Relaxed crystal structures

BaHfAs2 (P63/mmc), relaxed in r2SCAN+rVV10:
{"group": "P6_3/mmc", "cell": {"a": 4.042, "c": 14.719}, "sites": [["Ba", "2c", "1/3", "2/3", 0.25], ["Hf", "2a", 0, 0, 0], ["As", "4f", "1/3", "2/3", 0.5991]]}

Hf2SnC (P63/mmc), relaxed in r2SCAN+rVV10:
{"group": "P6_3/mmc", "cell": {"a": 3.317, "c": 14.397}, "sites": [["Hf", "4f", "1/3", "2/3", 0.0853], ["Sn", "2d", "1/3", "2/3", 0.75], ["C", "2a", 0, 0, 0]]}

HfHCl (R-3m), relaxed in r2SCAN+rVV10:
{"group": "R-3m", "cell": {"a": 3.247, "c": 28.634}, "sites": [["Hf", "6c", 0, 0, 0.1158], ["Cl", "6c", 0, 0, 0.3877], ["H", "6c", 0, 0, 0.189]]}

HfHCl (R-3m), relaxed in r2SCAN+rVV10:
{"group": "R-3m", "cell": {"a": 3.369, "c": 27.635}, "sites": [["Hf", "6c", 0, 0, 0.1186], ["H", "6c", 0, 0, 0.4618], ["Cl", "6c", 0, 0, 0.2778]]}

Ca5Hf2Ta2N8 (P-3m1), relaxed in r2SCAN+rVV10:
{"group": "P-3m1", "cell": {"a": 3.231, "c": 25.378}, "sites": [["Ca", "1a", 0, 0, 0], ["N", "2d", "1/3", "2/3", 0.0622], ["Ta", "2d", "2/3", "1/3", 0.1076], ["N", "2c", 0, 0, 0.153], ["Ca", "2d", "1/3", "2/3", 0.2146], ["N", "2d", "2/3", "1/3", 0.2784], ["Hf", "2c", 0, 0, 0.324], ["N", "2d", "1/3", "2/3", 0.3741], ["Ca", "2d", "2/3", "1/3", 0.4322]]}

Ca4Hf5N8 (P-3m1), relaxed in r2SCAN+rVV10:
{"group": "P-3m1", "cell": {"a": 3.261, "c": 25.136}, "sites": [["Hf", "1a", 0, 0, 0], ["N", "2d", "1/3", "2/3", 0.0517], ["Hf", "2d", "2/3", "1/3", 0.1037], ["N", "2c", 0, 0, 0.1495], ["Ca", "2d", "1/3", "2/3", 0.2134], ["N", "2d", "2/3", "1/3", 0.2766], ["Hf", "2c", 0, 0, 0.323], ["N", "2d", "1/3", "2/3", 0.373], ["Ca", "2d", "2/3", "1/3", 0.4316]]}

Li2Ca3Hf8N12 (R-3m), relaxed in r2SCAN+rVV10:
{"group": "R-3m", "cell": {"a": 3.231, "c": 97.737}, "sites": [["Ca", "3a", 0, 0, 0], ["N", "6c", 0, 0, 0.3497], ["Hf", "6c", 0, 0, 0.6949], ["N", "6c", 0, 0, 0.0419], ["Hf", "6c", 0, 0, 0.3888], ["N", "6c", 0, 0, 0.734], ["Ca", "6c", 0, 0, 0.0838], ["N", "6c", 0, 0, 0.4334], ["Hf", "6c", 0, 0, 0.7787], ["N", "6c", 0, 0, 0.1257], ["Hf", "6c", 0, 0, 0.4724], ["N", "6c", 0, 0, 0.818], ["Li", "6c", 0, 0, 0.1602]]}

Li2Ca5Hf10N16 (R-3m), relaxed in r2SCAN+rVV10:
{"group": "R-3m", "cell": {"a": 3.242, "c": 131}, "sites": [["Ca", "3a", 0, 0, 0], ["N", "6c", 0, 0, 0.6789], ["Hf", "6c", 0, 0, 0.3544], ["N", "6c", 0, 0, 0.0312], ["Hf", "6c", 0, 0, 0.708], ["N", "6c", 0, 0, 0.3835], ["Ca", "6c", 0, 0, 0.0624], ["N", "6c", 0, 0, 0.7412], ["Hf", "6c", 0, 0, 0.4167], ["N", "6c", 0, 0, 0.0935], ["Hf", "6c", 0, 0, 0.7704], ["N", "6c", 0, 0, 0.4459], ["Ca", "6c", 0, 0, 0.1248], ["N", "6c", 0, 0, 0.8036], ["Hf", "6c", 0, 0, 0.4794], ["N", "6c", 0, 0, 0.1552], ["Li", "6c", 0, 0, 0.8286]]}

Li2Ca4Hf9N14 (P-3m1), relaxed in r2SCAN:
{"group": "P-3m1", "cell": {"a": 3.245, "c": 38.245}, "sites": [["Hf", "1a", 0, 0, 0], ["N", "2d", "1/3", "2/3", 0.0314], ["Ca", "2d", "2/3", "1/3", 0.0728], ["N", "2c", 0, 0, 0.1154], ["Hf", "2d", "1/3", "2/3", 0.1455], ["N", "2d", "2/3", "1/3", 0.1805], ["Hf", "2c", 0, 0, 0.2154], ["N", "2d", "1/3", "2/3", 0.2456], ["Ca", "2d", "2/3", "1/3", 0.2878], ["N", "2c", 0, 0, 0.3295], ["Hf", "2d", "1/3", "2/3", 0.3599], ["N", "2d", "2/3", "1/3", 0.3951], ["Hf", "2c", 0, 0, 0.4292], ["N", "2d", "1/3", "2/3", 0.4606], ["Li", "2d", "2/3", "1/3", 0.4832]]}

Li2Sr3Hf8N12 (R-3m), relaxed in r2SCAN:
{"group": "R-3m", "cell": {"a": 3.266, "c": 101.083}, "sites": [["Sr", "3a", 0, 0, 0], ["N", "6c", 0, 0, 0.3513], ["Hf", "6c", 0, 0, 0.6957], ["N", "6c", 0, 0, 0.0424], ["Hf", "6c", 0, 0, 0.389], ["N", "6c", 0, 0, 0.7334], ["Sr", "6c", 0, 0, 0.0848], ["N", "6c", 0, 0, 0.4359], ["Hf", "6c", 0, 0, 0.7804], ["N", "6c", 0, 0, 0.1272], ["Hf", "6c", 0, 0, 0.4734], ["N", "6c", 0, 0, 0.8185], ["Li", "6c", 0, 0, 0.1604]]}

Li2Mg5Hf10N16 (R-3m), relaxed in r2SCAN:
{"group": "R-3m", "cell": {"a": 3.19, "c": 124.649}, "sites": [["Mg", "3a", 0, 0, 0], ["N", "6c", 0, 0, 0.6775], ["Hf", "6c", 0, 0, 0.3538], ["N", "6c", 0, 0, 0.0302], ["Mg", "6c", 0, 0, 0.7077], ["N", "6c", 0, 0, 0.3852], ["Hf", "6c", 0, 0, 0.0615], ["N", "6c", 0, 0, 0.738], ["Mg", "6c", 0, 0, 0.4152], ["N", "6c", 0, 0, 0.0928], ["Hf", "6c", 0, 0, 0.7691], ["N", "6c", 0, 0, 0.4462], ["Hf", "6c", 0, 0, 0.1236], ["N", "6c", 0, 0, 0.801], ["Hf", "6c", 0, 0, 0.4781], ["N", "6c", 0, 0, 0.1545], ["Li", "6c", 0, 0, 0.8281]]}

Li2Mg4Hf9N14 (P-3m1), relaxed in r2SCAN:
{"group": "P-3m1", "cell": {"a": 3.193, "c": 36.386}, "sites": [["Hf", "1a", 0, 0, 0], ["N", "2d", "1/3", "2/3", 0.0356], ["Hf", "2d", "2/3", "1/3", 0.0718], ["N", "2c", 0, 0, 0.1085], ["Hf", "2d", "1/3", "2/3", 0.1443], ["N", "2d", "2/3", "1/3", 0.1773], ["Mg", "2c", 0, 0, 0.2145], ["N", "2d", "1/3", "2/3", 0.2511], ["Hf", "2d", "2/3", "1/3", 0.2844], ["N", "2c", 0, 0, 0.3176], ["Mg", "2d", "1/3", "2/3", 0.3547], ["N", "2d", "2/3", "1/3", 0.3916], ["Hf", "2c", 0, 0, 0.4249], ["N", "2d", "1/3", "2/3", 0.4583], ["Li", "2d", "2/3", "1/3", 0.4823]]}

Li2Mg4Hf9N14 (P-3m1), relaxed in r2SCAN+rVV10:
{"group": "P-3m1", "cell": {"a": 3.187, "c": 36.289}, "sites": [["Hf", "1a", 0, 0, 0], ["N", "2d", "1/3", "2/3", 0.0356], ["Hf", "2d", "2/3", "1/3", 0.0719], ["N", "2c", 0, 0, 0.1085], ["Hf", "2d", "1/3", "2/3", 0.1443], ["N", "2d", "2/3", "1/3", 0.1774], ["Mg", "2c", 0, 0, 0.2145], ["N", "2d", "1/3", "2/3", 0.251], ["Hf", "2d", "2/3", "1/3", 0.2845], ["N", "2c", 0, 0, 0.3177], ["Mg", "2d", "1/3", "2/3", 0.3547], ["N", "2d", "2/3", "1/3", 0.3916], ["Hf", "2c", 0, 0, 0.4249], ["N", "2d", "1/3", "2/3", 0.4584], ["Li", "2d", "2/3", "1/3", 0.4824]]}

Li2Mg4Hf9N14 (C2/m), relaxed in r2SCAN+rVV10:
{"group": "C2/m", "cell": {"a": 9.994, "b": 13.274, "c": 7.002, "beta": 134}, "sites": [["Hf", "4g", 0, 0.1734, 0], ["Hf", "2b", 0, 0.5, 0], ["Hf", "4i", 0.3069, 0, 0.4026], ["Hf", "8j", 0.3062, 0.3369, 0.4], ["Li", "4i", 0.1011, 0, 0.7907], ["Mg", "8j", 0.1097, 0.3351, 0.8084], ["N", "4g", 0, 0.3335, 0], ["N", "8j", 0.2882, 0.1651, 0.388], ["N", "4i", 0.7863, 0, 0.3931], ["N", "8j", 0.0909, 0.1697, 0.788], ["N", "4i", 0.584, 0, 0.7783]]}

Li2Mg4Hf9N14 (R-3m), relaxed in r2SCAN+rVV10:
{"group": "R-3m", "cell": {"a": 3.179, "c": 109.397}, "sites": [["Hf", "3a", 0, 0, 0], ["N", "6c", 0, 0, 0.3447], ["Hf", "6c", 0, 0, 0.691], ["N", "6c", 0, 0, 0.3704], ["Hf", "6c", 0, 0, 0.0485], ["N", "6c", 0, 0, 0.7262], ["Mg", "6c", 0, 0, 0.4052], ["N", "6c", 0, 0, 0.084], ["Hf", "6c", 0, 0, 0.7618], ["N", "6c", 0, 0, 0.4395], ["Mg", "6c", 0, 0, 0.1184], ["N", "6c", 0, 0, 0.7973], ["Hf", "6c", 0, 0, 0.4751], ["N", "6c", 0, 0, 0.1529], ["Li", "6c", 0, 0, 0.8275]]}
